Relaxed structures from a DFT study of the aqueous cleavage of the Si-N bond of SiF3-N(SiH3)2 (a cluster model of silicon nitride) by H3PO4; 3 further explicit waters

They can include metastable forms and fragments. Learned potentials proposed many of the starting structures.

The reactants' complex (3 F, 15 H, 1 N, 7 O, 1 P and 3 Si atoms, singlet), relaxed in B3LYP-D4 in a continuum of water:
30
pbc="F F F"
F 0.04 1.311 2.039
Si 0.421 -0.225 2.2
F 1.845 -0.497 1.535
F 0.807 -0.326 3.762
N -0.815 -1.338 1.94
Si -2.206 -1.086 0.879
Si -0.817 -2.881 2.803
O 0.054 -0.412 -2.871
P 0.755 -0.539 -1.477
O -0.009 0.138 -0.389
O 0.955 -2.095 -1.281
O 2.235 -0.062 -1.587
O -0.069 2.816 -0.837
O 2.635 2.336 -0.779
O -0.802 1.975 -3.35
H -2.525 0.347 0.738
H -2.056 -1.757 -0.43
H -3.332 -1.755 1.585
H -1.398 -3.898 1.896
H -1.628 -2.808 4.041
H 0.581 -3.234 3.14
H -0.29 0.528 -3.097
H 1.713 2.688 -0.724
H 0.141 -2.627 -1.323
H -0.584 3.388 -0.248
H -0.189 1.891 -0.51
H 2.423 0.889 -1.239
H 2.979 2.37 0.127
H -0.28 2.421 -4.036
H -0.584 2.442 -2.506

The products' complex (3 F, 15 H, 1 N, 7 O, 1 P and 3 Si atoms, singlet), relaxed in B3LYP-D4 in a continuum of water:
30
pbc="F F F"
F -0.731 3.34 -1.102
Si 0.63 2.681 -0.498
F 1.346 3.486 0.727
F 1.56 3.543 -1.612
N -0.512 -0.958 -1.216
Si 0.21 -2.046 -2.492
Si -2.176 -0.262 -1.516
O -0.759 2.392 2.995
P -0.181 1.228 2.078
O -1.222 0.065 2.277
O 1.212 0.838 2.427
O -0.382 1.779 0.653
O -0.34 -2.193 1.276
O 2.219 -1.58 1.704
O 1.201 1.221 -1.066
H -0.56 -3.302 -2.442
H 0.04 -1.335 -3.774
H 1.626 -2.226 -2.125
H -2.797 -0.022 -0.205
H -2.897 -1.291 -2.294
H -1.963 0.966 -2.3
H -0.682 2.232 3.951
H -0.928 -0.839 1.937
H 0.643 -2.145 1.445
H -0.509 -1.482 -0.301
H 1.936 -0.662 1.949
H -0.646 -3.073 1.545
H 2.693 -1.483 0.864
H 1.811 1.283 -1.816
H 0.157 -0.155 -1.069

An intermediate (3 F, 15 H, 1 N, 7 O, 1 P and 3 Si atoms, singlet), relaxed in B3LYP-D4 in a continuum of water:
30
pbc="F F F"
F 1.456 -1.084 1.049
Si 1.761 -0.1 -0.344
F 2.071 0.765 -1.798
F 3.206 -0.836 -0.496
N 1.549 1.359 0.558
Si 1.309 1.294 2.294
Si 1.608 2.901 -0.277
O -1.466 0.65 -1.493
P -0.669 -0.558 -2.102
O -0.01 0.041 -3.405
O 0.47 -0.903 -1.094
O -1.488 -1.748 -2.429
O -1.558 -3.553 -0.421
O -2.378 0.168 0.951
O -0.987 -2.008 1.456
H 2.409 0.584 2.99
H 0.017 0.668 2.665
H 1.29 2.689 2.796
H 1.285 3.954 0.717
H 2.953 3.205 -0.824
H 0.606 2.996 -1.364
H -1.845 0.497 -0.576
H 0.792 0.571 -3.209
H -0.043 -1.728 1.325
H -1.595 -2.959 -1.216
H -2.446 -3.931 -0.325
H -2.171 0.878 1.584
H -3.342 0.052 0.994
H -1.548 -1.179 1.316
H -1.237 -2.686 0.678

An intermediate (3 F, 15 H, 1 N, 7 O, 1 P and 3 Si atoms, singlet), relaxed in B3LYP-D4 in a continuum of water:
30
pbc="F F F"
F 2.835 1.203 0.9
Si 1.423 1.249 0.031
F 2.092 2.217 -1.091
F 0.616 1.939 1.256
N -0.231 1.328 -1.021
Si -0.794 3.002 -1.433
Si -0.216 0.221 -2.466
O 1.34 -0.4 -0.163
P 2.029 -1.717 0.393
O 3.44 -1.884 0
O 1.134 -2.865 -0.168
O 1.874 -1.65 1.955
O -1.41 -2.782 0.126
O -1.896 -0.169 0.745
O -0.331 -0.619 2.967
H -0.165 3.363 -2.719
H -2.264 2.94 -1.562
H -0.387 3.923 -0.357
H 1.146 0.218 -3.03
H -1.166 0.812 -3.437
H -0.675 -1.114 -2.054
H -0.936 0.903 -0.371
H -1.432 -0.237 1.612
H 0.115 -2.805 -0.041
H -1.829 -3.038 -0.711
H -1.684 -1.843 0.281
H 1.008 -1.3 2.333
H -2.8 0.116 0.947
H -0.085 0.186 3.453
H -0.75 -1.197 3.625
